Relaxed surfaces of Bi8TiF6 (P21/m)

Miller indices refer to the conventional cell with roughly a = 7.5 Å, b = 10.2 Å, c = 10.3 Å, beta = 90.7°. A slab's termination, or an adsorbate's site, needn't be the most stable one. Unless it was free, the lattice is the bulk crystal's, which may come from another functional.

A (010) slab (32 Bi, 24 F and 4 Ti atoms), relaxed in r2SCAN:
60
Lattice="7.6472 0 0 0.1874 10.2976 0 0 0 34.1898" pbc="T T F"
Bi 0.75 7.595 7.452
Bi 5.62 6.308 8.041
Bi 5.921 9.432 8.039
F 3.44 1.202 8.344
F 3.997 3.891 8.524
F 5.654 1.98 9.533
Ti 3.856 2.44 9.646
Bi 0.546 5.359 9.611
Bi 0.989 9.802 9.599
F 2.051 2.8 9.999
F 3.696 1.008 10.958
F 4.283 3.58 11.138
Bi 5.592 6.322 11.133
Bi 5.862 9.434 11.102
Bi 0.754 7.588 11.751
Bi 6.887 2.743 12.422
Bi 2.094 4.002 12.948
Bi 1.804 0.939 12.98
F 3.538 6.633 13.173
F 4.083 9.239 13.192
F 5.7 7.552 14.396
Ti 3.884 7.899 14.526
Bi 6.764 0.569 14.625
Bi 7.188 4.923 14.613
F 2.065 8.331 14.59
F 4.198 9.208 15.847
F 3.67 6.6 15.853
Bi 1.889 0.924 16.076
Bi 2.178 4.017 16.076
Bi 7.044 2.737 16.817
Bi 0.791 7.561 17.372
Bi 5.657 6.28 18.114
Bi 5.946 9.374 18.113
F 3.636 1.09 18.343
F 4.165 3.697 18.337
F 5.77 1.966 19.6
Bi 0.647 5.374 19.577
Bi 1.071 9.728 19.565
Ti 3.951 2.399 19.663
F 2.135 2.746 19.794
F 3.751 1.059 20.998
F 4.297 3.665 21.017
Bi 5.741 6.295 21.241
Bi 6.03 9.359 21.21
Bi 0.948 7.554 21.768
Bi 7.081 2.709 22.438
Bi 1.973 0.863 23.087
Bi 2.242 3.975 23.057
F 3.552 6.718 23.051
F 4.139 9.29 23.232
F 5.784 7.497 24.19
Ti 3.979 7.857 24.544
Bi 6.846 0.496 24.591
Bi 7.289 4.939 24.579
F 2.18 8.318 24.657
F 3.838 6.407 25.666
F 4.394 9.096 25.845
Bi 2.215 3.989 26.149
Bi 1.914 0.866 26.151
Bi 7.085 2.703 26.738

A (001) slab (32 Bi, 24 F and 4 Ti atoms), relaxed in r2SCAN:
60
Lattice="7.6472 0 0 0 10.0653 0 0 0 34.1449" pbc="T T F"
Bi 0.101 2.516 7.108
Bi 5.168 0.95 7.958
Bi 5.168 4.083 7.958
F 3.11 6.164 8.37
F 3.11 8.934 8.37
Bi 0.343 0.281 9.228
Bi 0.343 4.751 9.228
F 5.239 7.549 9.204
Ti 3.44 7.549 9.561
F 1.618 7.549 10.072
F 3.714 6.239 10.943
F 3.714 8.859 10.943
Bi 5.455 0.96 11.016
Bi 5.455 4.072 11.016
Bi 0.557 2.516 11.35
Bi 6.482 7.549 12.488
Bi 1.581 6.008 12.815
Bi 1.581 9.09 12.815
F 3.401 1.19 12.977
F 3.401 3.843 12.977
F 5.471 2.516 13.864
Ti 3.652 2.516 14.311
F 1.831 2.516 14.65
Bi 6.719 5.357 14.662
Bi 6.719 9.741 14.662
F 3.936 1.177 15.588
F 3.936 3.856 15.588
Bi 1.888 5.988 15.904
Bi 1.888 9.11 15.904
Bi 6.956 7.549 16.852
Bi 0.317 2.516 17.292
Bi 5.384 0.955 18.241
Bi 5.384 4.077 18.241
F 3.337 6.209 18.556
F 3.337 8.889 18.556
Bi 0.553 0.325 19.483
Bi 0.553 4.708 19.483
F 5.441 7.549 19.494
Ti 3.62 7.549 19.834
F 1.802 7.549 20.281
F 3.872 6.223 21.168
F 3.872 8.875 21.168
Bi 5.692 0.976 21.33
Bi 5.692 4.057 21.33
Bi 0.791 2.516 21.657
Bi 6.716 7.549 22.794
Bi 1.818 5.993 23.129
Bi 1.818 9.105 23.129
F 3.559 1.206 23.202
F 3.559 3.827 23.202
F 5.655 2.516 24.073
Ti 3.832 2.516 24.584
F 2.033 2.516 24.941
Bi 6.929 5.314 24.916
Bi 6.929 9.784 24.916
F 4.162 1.131 25.775
F 4.162 3.902 25.775
Bi 2.104 5.983 26.187
Bi 2.104 9.115 26.187
Bi 7.171 7.549 27.037

A (11-1) slab (48 Bi, 36 F and 6 Ti atoms), relaxed in r2SCAN:
90
Lattice="12.6408 0 0 -4.5129 11.8879 0 0 0 31.2352" pbc="T T F"
Bi 10.05 5.975 7.545
Bi 6.599 1.411 8.757
Bi 0.224 10.866 8.811
F 11.475 0.884 8.9
F 2.754 6.477 9.055
Bi -0.075 6.885 9.111
Bi 9.982 3.398 9.235
F 4.761 4.632 9.36
F -3.464 11.277 9.505
Bi 7.843 5.756 9.741
Bi -2.927 8.253 9.66
Bi 3.64 1.79 9.839
F 0.898 1.911 10.245
F 5.136 7.081 10.27
Ti 12.39 0.358 10.402
Ti 3.787 5.809 10.423
F 2.523 4.39 10.685
F 6.82 10.763 10.691
Bi -0.171 4.294 10.795
Bi 8.16 0.293 11.16
Bi 1.774 9.723 11.228
F 11.249 1.468 11.422
Bi 6.055 2.714 11.542
Bi -1.102 11.142 11.604
F 2.869 6.868 11.655
F 4.739 5.064 11.936
Bi -1.263 7.095 11.995
F -3.816 11.87 12.034
Bi 9.532 4.606 12.073
Bi 5.463 8.951 12.537
Bi 5.891 0.148 13.311
F 6.733 3.902 14.006
Bi 1.909 4.463 14.049
F -1.695 9.499 14.118
Bi -0.001 2.019 14.157
Bi 7.956 9.9 14.163
Bi 5.241 6.423 14.315
F 8.721 2.221 14.496
F 0.269 7.791 14.659
Bi 5.172 11.284 14.672
Bi 3.257 8.842 14.799
Bi -0.952 4.819 15.328
F 8.838 4.695 15.416
Ti 7.611 3.26 15.558
F 0.416 10.303 15.557
F 6.361 1.867 15.678
Ti -0.835 8.909 15.677
F -2.061 7.475 15.819
Bi 7.728 7.351 15.907
Bi 3.519 3.328 16.436
Bi 1.605 0.886 16.564
F 6.507 4.379 16.576
F -1.945 9.949 16.739
Bi 1.536 5.747 16.92
Bi 11.461 2.27 17.073
F 8.472 2.671 17.118
Bi 6.777 10.151 17.078
Bi 4.867 7.707 17.186
F 0.043 8.268 17.229
Bi 5.399 0.134 17.924
Bi 1.313 3.219 18.698
F 10.592 0.3 19.201
Bi 8.04 5.075 19.24
Bi -2.755 7.564 19.162
F 2.037 7.106 19.299
Bi 7.878 1.028 19.631
F 3.907 5.302 19.58
Bi 0.722 9.456 19.694
F 8.168 10.702 19.813
Bi 5.002 2.447 20.007
Bi -1.384 11.877 20.075
Bi 6.947 7.876 20.441
F -0.043 1.407 20.545
F 4.254 7.78 20.55
Ti 2.99 6.361 20.812
Ti 7.027 11.812 20.834
F 1.64 5.089 20.965
F 5.879 10.259 20.99
Bi 3.136 10.38 21.396
Bi -1.066 6.414 21.495
Bi 9.703 3.917 21.575
F 10.241 0.893 21.731
F 2.015 7.538 21.875
Bi -3.205 8.772 22
Bi 6.851 5.285 22.124
F 4.022 5.693 22.18
F 7.942 11.286 22.335
Bi 6.553 1.303 22.424
Bi 0.177 10.759 22.478
Bi 9.367 6.195 23.69

A (11-1) slab (48 Bi, 36 F and 6 Ti atoms), relaxed in r2SCAN:
90
Lattice="12.6408 0 0 4.7397 12.0398 0 0 0 30.8975" pbc="T T F"
Bi 14.85 10.388 7.423
Bi 4.998 5.439 8.586
Bi 6.569 2.81 8.682
F 7.478 10.016 8.773
Bi 10.138 1.061 8.921
F 11.471 3.656 9.003
F 13.975 4.796 9.195
Bi 4.59 9.446 9.15
F 9.633 11.604 9.381
Bi 12.585 10.943 9.508
Bi 3.562 2.857 9.731
Bi 14.266 8.309 9.672
F 2.46 0.285 10.077
F 11.889 6.124 10.128
Ti 12.539 4.395 10.302
Ti 8.268 10.718 10.272
Bi 12.534 0.097 10.632
F 13.357 2.682 10.597
F 9.329 9.242 10.59
Bi 6.642 6.517 10.947
Bi 8.236 3.873 11.054
F 6.83 10.023 11.281
Bi 3.616 5.469 11.391
Bi 5.853 1.738 11.507
F 11.25 4.011 11.604
Bi 9.518 0.1 11.827
F 13.639 5.018 11.781
F 8.906 11.508 11.905
Bi 15.931 9.536 11.983
Bi 10.283 7.137 12.361
Bi 5.965 4.407 13.157
Bi 13.021 2.113 13.874
F 2.742 6.52 13.851
Bi 10.342 9.828 13.943
Bi 6.678 11.472 14.019
F 6.952 0.551 14.053
Bi 12.557 6.009 14.142
F 5.087 7.663 14.193
F 9.325 1.704 14.463
Bi 8.022 7.772 14.5
Bi 9.574 5.089 14.668
F 15.553 8.826 15.16
Bi 16.374 11.656 15.208
F 7.107 2.867 15.384
Ti 3.732 7.136 15.353
Ti 7.897 1.168 15.544
F 4.522 5.437 15.514
Bi 12.636 8.688 15.689
F 13.457 11.518 15.738
Bi 2.056 3.216 16.229
Bi 3.608 0.532 16.398
F 14.945 6.6 16.435
F 6.543 0.642 16.705
Bi 11.713 2.295 16.755
F 4.677 7.753 16.845
Bi 9.691 8.872 16.878
F 8.887 1.784 17.046
Bi 11.249 6.191 17.024
Bi 6.027 10.516 16.955
Bi 5.665 3.897 17.74
Bi 1.346 1.167 18.536
Bi 13.079 10.808 18.914
F 7.464 8.836 18.992
F 10.632 3.286 19.116
Bi 14.752 8.204 19.071
F 13.021 4.294 19.294
Bi 5.776 6.566 19.391
Bi 8.013 2.835 19.507
F 9.539 10.322 19.616
Bi 3.393 4.431 19.844
Bi 4.988 1.787 19.951
F 10.913 5.623 20.3
Bi 11.736 8.207 20.265
F 7.04 11.102 20.308
Ti 11.731 3.909 20.595
Ti 8.101 9.626 20.626
F 12.381 2.18 20.769
F 9.17 8.02 20.82
Bi 8.067 5.447 21.166
Bi 14.744 12.036 21.225
Bi 3.785 9.401 21.39
F 6.737 8.74 21.517
F 10.295 3.508 21.702
Bi 11.779 10.898 21.747
F 12.799 4.649 21.894
Bi 14.132 7.244 21.976
F 8.891 10.328 22.125
Bi 5.06 5.494 22.215
Bi 6.632 2.865 22.311
Bi 14.16 9.957 23.475
